Relaxed structures: Sn(100) on Ta2C(01−12) (anti-CdI2 structure)

The metal film is strained to fit the substrate, and the learned potential PET-MAD placed it. DFT then relaxed the substrate's upper half and the film's two nearest planes, with the rest of the film rigid.

The strained film alone (48 Sn atoms), relaxed in r2SCAN+rVV10:
48
Lattice="-6.2056 7.2948 0 -9.3085 -7.2948 0 0 0 29.8494" pbc="T T F"
Sn -6.025 1.298 13.636
Sn -8.419 1.483 15.329
Sn -9.949 -4.373 15.43
Sn -5.315 -0.972 15.37
Sn -14.321 0.606 15.429
Sn -11.275 0.588 15.392
Sn -9.453 4.223 15.505
Sn -11.961 -2.261 15.617
Sn -4.945 3.189 15.644
Sn -2.765 0.736 15.725
Sn -6.886 5.597 15.779
Sn -7.596 -2.71 16.034
Sn -10.422 -3.969 18.329
Sn -5.726 -0.409 18.286
Sn -10.803 0.83 18.308
Sn -7.907 1.879 18.266
Sn -3.843 1.936 18.32
Sn -8.369 -6.451 18.356
Sn -6.526 -4.072 18.387
Sn -3.738 -2.913 18.375
Sn -12.605 -1.606 18.435
Sn -8.699 -1.437 18.389
Sn -1.793 -0.522 18.395
Sn -5.977 4.246 18.41
Sn -9.963 -4.652 21.299
Sn -7.118 -3.437 21.299
Sn -12.031 -2.221 21.299
Sn -9.187 -1.005 21.299
Sn -5.308 -1.005 21.299
Sn -14.1 0.211 21.299
Sn -2.464 0.211 21.299
Sn -11.255 1.426 21.299
Sn -7.377 1.427 21.299
Sn -4.533 2.642 21.299
Sn -9.445 3.858 21.299
Sn -6.601 5.074 21.299
Sn -8.411 -6.476 24.232
Sn -10.48 -4.045 24.232
Sn -6.601 -4.044 24.232
Sn -3.757 -2.829 24.232
Sn -12.548 -1.613 24.232
Sn -8.67 -1.613 24.232
Sn -5.826 -0.397 24.232
Sn -1.947 -0.397 24.232
Sn -10.738 0.819 24.232
Sn -7.894 2.034 24.232
Sn -4.016 2.035 24.232
Sn -6.084 4.466 24.232

The substrate's slab alone (25 C and 50 Ta atoms), relaxed in r2SCAN+rVV10:
75
Lattice="-6.2056 7.2948 0 -9.3085 -7.2948 0 0 0 29.8494" pbc="T T F"
Ta -10.859 -1.873 5.5
Ta -7.756 -1.873 5.5
Ta -4.653 -1.872 5.5
Ta -7.756 5.422 5.5
Ta -4.653 5.422 5.5
C -12.41 -3.366 5.597
C -9.307 -3.366 5.597
C -6.204 -3.366 5.597
C -9.307 3.929 5.597
C -6.204 3.929 5.597
Ta -10.858 -4.801 6.101
Ta -7.756 -4.801 6.101
Ta -10.858 2.494 6.101
Ta -7.756 2.494 6.101
Ta -4.653 2.494 6.101
Ta -9.308 -7.133 7.157
Ta -12.411 0.162 7.157
Ta -9.308 0.162 7.157
Ta -6.205 0.162 7.157
Ta -3.102 0.162 7.157
C -13.962 -1.349 7.527
C -10.859 -1.349 7.527
C -7.756 -1.349 7.527
C -4.653 -1.349 7.527
C -7.756 5.945 7.527
Ta -12.411 -2.846 7.847
Ta -9.308 -2.846 7.847
Ta -6.205 -2.846 7.847
Ta -9.308 4.449 7.847
Ta -6.205 4.449 7.847
Ta -10.86 -5.164 8.99
Ta -7.757 -5.164 8.99
Ta -10.86 2.131 8.99
Ta -7.757 2.131 8.99
Ta -4.654 2.131 8.99
C -9.309 -6.671 9.308
C -12.411 0.624 9.308
C -9.309 0.624 9.308
C -6.206 0.624 9.308
C -3.103 0.624 9.308
Ta -13.963 -0.878 9.62
Ta -10.86 -0.878 9.62
Ta -7.757 -0.878 9.62
Ta -4.654 -0.878 9.62
Ta -1.551 -0.878 9.62
Ta -12.411 -3.196 10.766
Ta -9.308 -3.196 10.766
Ta -6.205 -3.196 10.766
Ta -9.308 4.098 10.766
Ta -6.205 4.098 10.766
C -10.86 -4.692 11.085
C -7.757 -4.692 11.085
C -10.86 2.602 11.085
C -7.757 2.602 11.085
C -4.654 2.602 11.085
Ta -9.309 -6.205 11.456
Ta -12.412 1.09 11.456
Ta -9.309 1.09 11.456
Ta -6.206 1.09 11.456
Ta -3.103 1.09 11.456
Ta -13.963 -1.243 12.513
Ta -10.86 -1.243 12.513
Ta -7.757 -1.243 12.513
Ta -4.654 -1.243 12.513
Ta -7.757 6.052 12.513
C -12.411 -2.677 13.014
C -9.309 -2.677 13.014
C -6.206 -2.677 13.014
C -9.309 4.617 13.014
C -6.206 4.617 13.014
Ta -10.86 -4.169 13.111
Ta -7.757 -4.169 13.111
Ta -10.86 3.126 13.111
Ta -7.757 3.126 13.111
Ta -4.654 3.126 13.111

The strained film alone (48 Sn atoms), relaxed in r2SCAN+rVV10:
48
Lattice="-6.2056 7.2948 0 -9.3085 -7.2948 0 0 0 29.8494" pbc="T T F"
Sn -9.725 -5.467 15.597
Sn -7.533 -3.467 15.602
Sn -11.793 -3.036 15.597
Sn -5.07 -1.82 15.597
Sn -9.602 -1.036 15.602
Sn -13.862 -0.604 15.597
Sn -2.879 0.18 15.602
Sn -7.139 0.612 15.597
Sn -11.67 1.396 15.602
Sn -4.947 2.612 15.602
Sn -9.207 3.043 15.597
Sn -7.016 5.043 15.602
Sn -8.651 -6.725 18.257
Sn -6.528 -4.652 18.263
Sn -10.719 -4.294 18.257
Sn -3.997 -3.078 18.257
Sn -8.597 -2.22 18.263
Sn -12.788 -1.862 18.257
Sn -1.874 -1.005 18.263
Sn -6.065 -0.646 18.257
Sn -10.665 0.211 18.263
Sn -3.943 1.427 18.263
Sn -8.134 1.785 18.257
Sn -6.011 3.858 18.263
Sn -10.042 -5.077 21.191
Sn -7.197 -3.861 21.191
Sn -12.11 -2.646 21.191
Sn -9.266 -1.43 21.191
Sn -5.387 -1.43 21.191
Sn -14.179 -0.214 21.191
Sn -2.543 -0.214 21.191
Sn -11.334 1.002 21.191
Sn -7.456 1.002 21.191
Sn -4.612 2.218 21.191
Sn -9.524 3.433 21.191
Sn -6.68 4.649 21.191
Sn -10.559 -4.469 24.125
Sn -6.68 -4.469 24.125
Sn -12.627 -2.038 24.125
Sn -8.749 -2.038 24.125
Sn -5.905 -0.822 24.125
Sn -2.026 -0.822 24.125
Sn -14.696 0.394 24.125
Sn -10.817 0.394 24.125
Sn -7.973 1.61 24.125
Sn -4.095 1.61 24.125
Sn -10.042 4.041 24.125
Sn -6.163 4.041 24.125
